Relaxed surfaces of Ni3Rh13 (Amm2)

Miller indices refer to the conventional cell with roughly a = 7.6 Å, b = 7.6 Å, c = 7.6 Å. A slab's termination, or an adsorbate's site, needn't be the most stable one. Unless it was free, the lattice is the bulk crystal's, which may come from another functional.

A (111) slab (18 Ni and 78 Rh atoms), relaxed in r2SCAN with the first 32 atoms held:
96
Lattice="5.32 0 0 0.034 18.3913 0 0 0 25.2187" pbc="T T F"
Rh 2.647 1.509 11.521
Rh 5.285 1.517 11.509
Rh 1.31 3.799 11.517
Ni 3.985 3.802 11.513
Rh 2.659 6.097 11.535
Rh 5.3 6.098 11.534
Rh 1.316 8.407 11.539
Rh 3.989 8.406 11.537
Rh 2.664 10.704 11.521
Rh 5.302 10.713 11.509
Rh 1.327 12.995 11.517
Ni 4.002 12.998 11.513
Rh 2.676 15.292 11.535
Rh 5.317 15.293 11.534
Rh 1.333 17.603 11.539
Rh 4.006 17.602 11.537
Rh 1.299 2.251 13.696
Rh 3.972 2.254 13.695
Rh 2.654 4.572 13.685
Rh 5.291 4.569 13.689
Rh 1.31 6.874 13.698
Ni 3.985 6.876 13.694
Rh 2.671 9.153 13.709
Ni 5.295 9.154 13.708
Rh 1.316 11.447 13.696
Rh 3.989 11.45 13.695
Rh 2.671 13.767 13.685
Rh 5.308 13.765 13.689
Rh 1.327 16.069 13.698
Ni 4.002 16.072 13.694
Rh 2.688 18.348 13.709
Ni 5.312 18.349 13.708
Rh 1.286 2.284 7.249
Rh 2.647 4.596 7.222
Rh 5.298 4.577 7.246
Rh 1.326 6.882 7.228
Ni 3.978 6.87 7.246
Rh 2.678 9.179 7.239
Rh 5.291 9.168 7.241
Rh 1.303 11.48 7.249
Rh 2.664 13.792 7.222
Rh 5.315 13.772 7.246
Rh 1.343 16.078 7.228
Ni 3.995 16.066 7.246
Rh 2.695 18.374 7.239
Rh 5.308 18.364 7.241
Rh 3.982 2.269 7.264
Rh 3.999 11.464 7.264
Ni 3.984 0.756 9.348
Ni 4.001 9.952 9.348
Rh 1.307 0.757 9.353
Rh 2.675 3.04 9.374
Ni 5.288 3.032 9.367
Rh 1.311 5.324 9.377
Rh 3.982 5.331 9.371
Rh 2.672 7.647 9.36
Rh 5.304 7.641 9.358
Rh 1.324 9.952 9.353
Rh 2.692 12.236 9.374
Ni 5.305 12.227 9.367
Rh 1.328 14.519 9.377
Rh 3.999 14.527 9.371
Rh 2.689 16.843 9.36
Rh 5.321 16.837 9.358
Rh 5.284 7.638 15.84
Rh 5.301 16.834 15.84
Rh 1.285 0.714 15.861
Ni 3.969 0.722 15.866
Rh 2.642 3.024 15.874
Rh 5.285 3.024 15.866
Rh 1.299 5.337 15.86
Rh 3.971 5.329 15.86
Rh 2.659 7.627 15.856
Rh 1.302 9.909 15.861
Ni 3.986 9.918 15.866
Rh 2.659 12.22 15.874
Rh 5.302 12.22 15.866
Rh 1.316 14.532 15.86
Rh 3.988 14.524 15.86
Rh 2.676 16.823 15.856
Rh 2.66 1.505 17.983
Rh 5.269 1.503 17.996
Rh 1.306 3.807 18.008
Ni 3.988 3.829 17.975
Rh 2.655 6.071 18.005
Ni 5.295 6.085 17.957
Rh 1.308 8.385 18.012
Rh 3.984 8.403 17.989
Rh 2.677 10.7 17.983
Rh 5.286 10.698 17.996
Rh 1.323 13.003 18.008
Ni 4.005 13.025 17.975
Rh 2.672 15.267 18.005
Ni 5.312 15.281 17.957
Rh 1.325 17.581 18.012
Rh 4.001 17.599 17.989

A (011) slab (12 Ni and 52 Rh atoms), relaxed in r2SCAN with the first 32 atoms held:
64
Lattice="5.32 0 0 0 15.0011 0 0 0 23.6758" pbc="T T F"
Rh 1.316 1.863 9.847
Rh 3.989 1.866 9.845
Rh 1.316 5.637 9.847
Rh 3.989 5.635 9.845
Rh 1.316 9.364 9.847
Rh 3.989 9.366 9.845
Rh 1.316 13.138 9.847
Rh 3.989 13.135 9.845
Rh 2.671 0 11.186
Ni 5.295 0 11.184
Rh 2.659 3.75 11.18
Rh 5.3 3.75 11.179
Rh 2.671 7.501 11.186
Ni 5.295 7.501 11.184
Rh 2.659 11.251 11.18
Rh 5.3 11.251 11.179
Rh 1.31 1.866 12.495
Ni 3.985 1.866 12.49
Rh 1.31 5.635 12.495
Ni 3.985 5.635 12.49
Rh 1.31 9.366 12.495
Ni 3.985 9.366 12.49
Rh 1.31 13.135 12.495
Ni 3.985 13.135 12.49
Rh 2.647 0 13.823
Rh 5.285 0 13.808
Rh 2.654 3.75 13.816
Rh 5.291 3.75 13.82
Rh 2.647 7.501 13.823
Rh 5.285 7.501 13.808
Rh 2.654 11.251 13.816
Rh 5.291 11.251 13.82
Rh 1.325 1.872 7.242
Rh 1.325 5.628 7.242
Rh 1.325 9.373 7.242
Rh 1.325 13.129 7.242
Ni 3.984 1.887 7.342
Ni 3.984 5.613 7.342
Ni 3.984 9.388 7.342
Ni 3.984 13.114 7.342
Rh 2.663 0 8.427
Rh 2.668 3.75 8.441
Rh 5.303 3.75 8.43
Rh 2.663 7.501 8.427
Rh 2.668 11.251 8.441
Rh 5.303 11.251 8.43
Rh 5.304 0 8.466
Rh 5.304 7.501 8.466
Rh 1.298 1.863 15.215
Rh 3.971 1.869 15.186
Rh 1.298 5.637 15.215
Rh 3.971 5.631 15.186
Rh 1.298 9.364 15.215
Rh 3.971 9.37 15.186
Rh 1.298 13.138 15.215
Rh 3.971 13.132 15.186
Ni 5.298 0 16.315
Ni 5.298 7.501 16.315
Rh 2.641 0 16.411
Rh 2.629 3.75 16.424
Rh 5.292 3.75 16.407
Rh 2.641 7.501 16.411
Rh 2.629 11.251 16.424
Rh 5.292 11.251 16.407

A (122) slab (18 Ni and 78 Rh atoms, net moment 3.1 μB), relaxed in r2SCAN with the first 44 atoms held:
96
Lattice="5.32 0 0 0.017 15.9165 0 0 0 29.4045" pbc="T T F"
Rh 1.316 3.979 11.581
Rh 3.989 3.978 11.578
Rh 1.327 11.939 11.568
Ni 4.002 11.941 11.564
Rh 2.659 1.755 12.206
Rh 5.3 1.756 12.205
Rh 2.671 9.721 12.184
Rh 5.308 9.72 12.188
Rh 1.316 7.492 12.826
Rh 3.989 7.494 12.825
Rh 1.327 15.456 12.815
Ni 4.002 15.458 12.811
Rh 2.664 13.254 13.444
Rh 5.302 13.259 13.43
Rh 2.671 5.288 13.465
Ni 5.295 5.288 13.464
Rh 1.31 3.092 14.075
Ni 3.985 3.093 14.071
Rh 1.316 11.048 14.088
Rh 3.989 11.047 14.085
Rh 2.654 0.874 14.691
Rh 5.291 0.873 14.695
Rh 2.659 8.824 14.713
Rh 5.3 8.825 14.712
Rh 1.31 6.609 15.322
Ni 3.985 6.61 15.318
Rh 1.316 14.561 15.333
Rh 3.989 14.563 15.332
Rh 5.285 4.411 15.937
Rh 2.647 4.406 15.951
Rh 2.671 12.357 15.972
Ni 5.295 12.358 15.971
Rh 1.299 2.201 16.595
Rh 3.972 2.199 16.592
Rh 1.31 10.161 16.582
Ni 3.985 10.163 16.578
Rh 2.654 7.943 17.198
Rh 5.291 7.942 17.202
Rh 2.659 15.893 17.22
Rh 5.3 15.894 17.219
Rh 1.299 5.713 17.84
Rh 3.972 5.716 17.839
Rh 1.31 13.678 17.829
Ni 3.985 13.68 17.825
Rh 2.678 11.428 7.29
Rh 5.326 11.425 7.266
Rh 1.323 1.307 7.888
Rh 1.32 9.239 7.853
Rh 4.01 9.217 7.873
Ni 3.986 1.278 7.991
Rh 2.698 7.069 8.5
Ni 5.277 7.067 8.549
Rh 2.665 15.049 8.458
Rh 5.335 15.037 8.498
Rh 1.327 12.855 9.034
Rh 4.01 12.865 9.038
Rh 1.328 4.906 9.057
Ni 4.002 4.886 9.103
Rh 2.666 2.709 9.639
Rh 5.307 2.715 9.627
Rh 2.674 10.608 9.702
Rh 5.308 10.61 9.705
Rh 1.315 0.436 10.323
Rh 3.989 0.443 10.323
Rh 1.323 8.373 10.322
Ni 3.994 8.385 10.33
Rh 2.669 6.175 10.944
Rh 5.308 6.182 10.94
Rh 2.692 14.127 10.958
Ni 5.308 14.133 10.973
Rh 5.286 11.486 18.424
Rh 2.658 3.516 18.472
Ni 5.286 3.52 18.465
Rh 2.656 11.487 18.451
Rh 1.297 1.317 19.072
Ni 3.974 1.331 19.069
Rh 3.966 9.246 19.084
Rh 1.297 9.254 19.092
Rh 2.667 14.991 19.689
Rh 5.292 14.985 19.701
Rh 2.638 6.997 19.806
Rh 5.291 6.994 19.767
Rh 1.283 4.788 20.307
Ni 3.985 4.806 20.272
Rh 1.302 12.731 20.382
Rh 3.979 12.741 20.372
Rh 2.659 2.603 20.912
Rh 5.269 2.627 20.874
Ni 5.305 10.565 20.912
Rh 2.651 10.561 20.953
Ni 4.002 8.467 21.411
Rh 1.295 0.423 21.544
Rh 3.954 0.433 21.521
Rh 1.276 8.448 21.528
Rh 2.639 14.166 22.129
Rh 5.298 14.163 22.129

A (100) slab (6 Ni and 26 Rh atoms, net moment 0.1 μB), relaxed in r2SCAN with the first 16 atoms held:
32
Lattice="5.32 0 0 -0.017 5.32 0 0 0 27.4777" pbc="T T F"
Rh -0.005 2.676 10.92
Rh 2.632 2.68 10.92
Rh -0.014 5.317 10.92
Rh 2.627 5.316 10.92
Rh 1.314 1.331 12.805
Rh 3.987 1.329 12.807
Ni 1.301 4.006 12.805
Rh 3.976 4.002 12.805
Rh 0.001 2.688 14.671
Rh 2.639 2.673 14.671
Ni -0.009 5.312 14.671
Rh 2.615 5.31 14.671
Rh 1.314 1.331 16.536
Rh 3.987 1.329 16.534
Ni 1.301 4.006 16.536
Rh 3.976 4.002 16.536
Rh 0.012 2.706 7.207
Rh 2.63 2.682 7.215
Rh 2.597 5.3 7.207
Ni 0.001 5.302 7.342
Rh 1.321 1.338 9.022
Rh 3.985 1.331 9.014
Ni 1.309 3.998 9.025
Rh 3.969 3.995 9.022
Rh -0.002 2.677 18.436
Rh 2.631 2.68 18.426
Rh -0.012 5.315 18.432
Rh 2.626 5.313 18.436
Rh 3.98 1.336 20.223
Ni 1.313 3.994 20.167
Rh 1.322 1.338 20.266
Rh 3.969 3.994 20.266
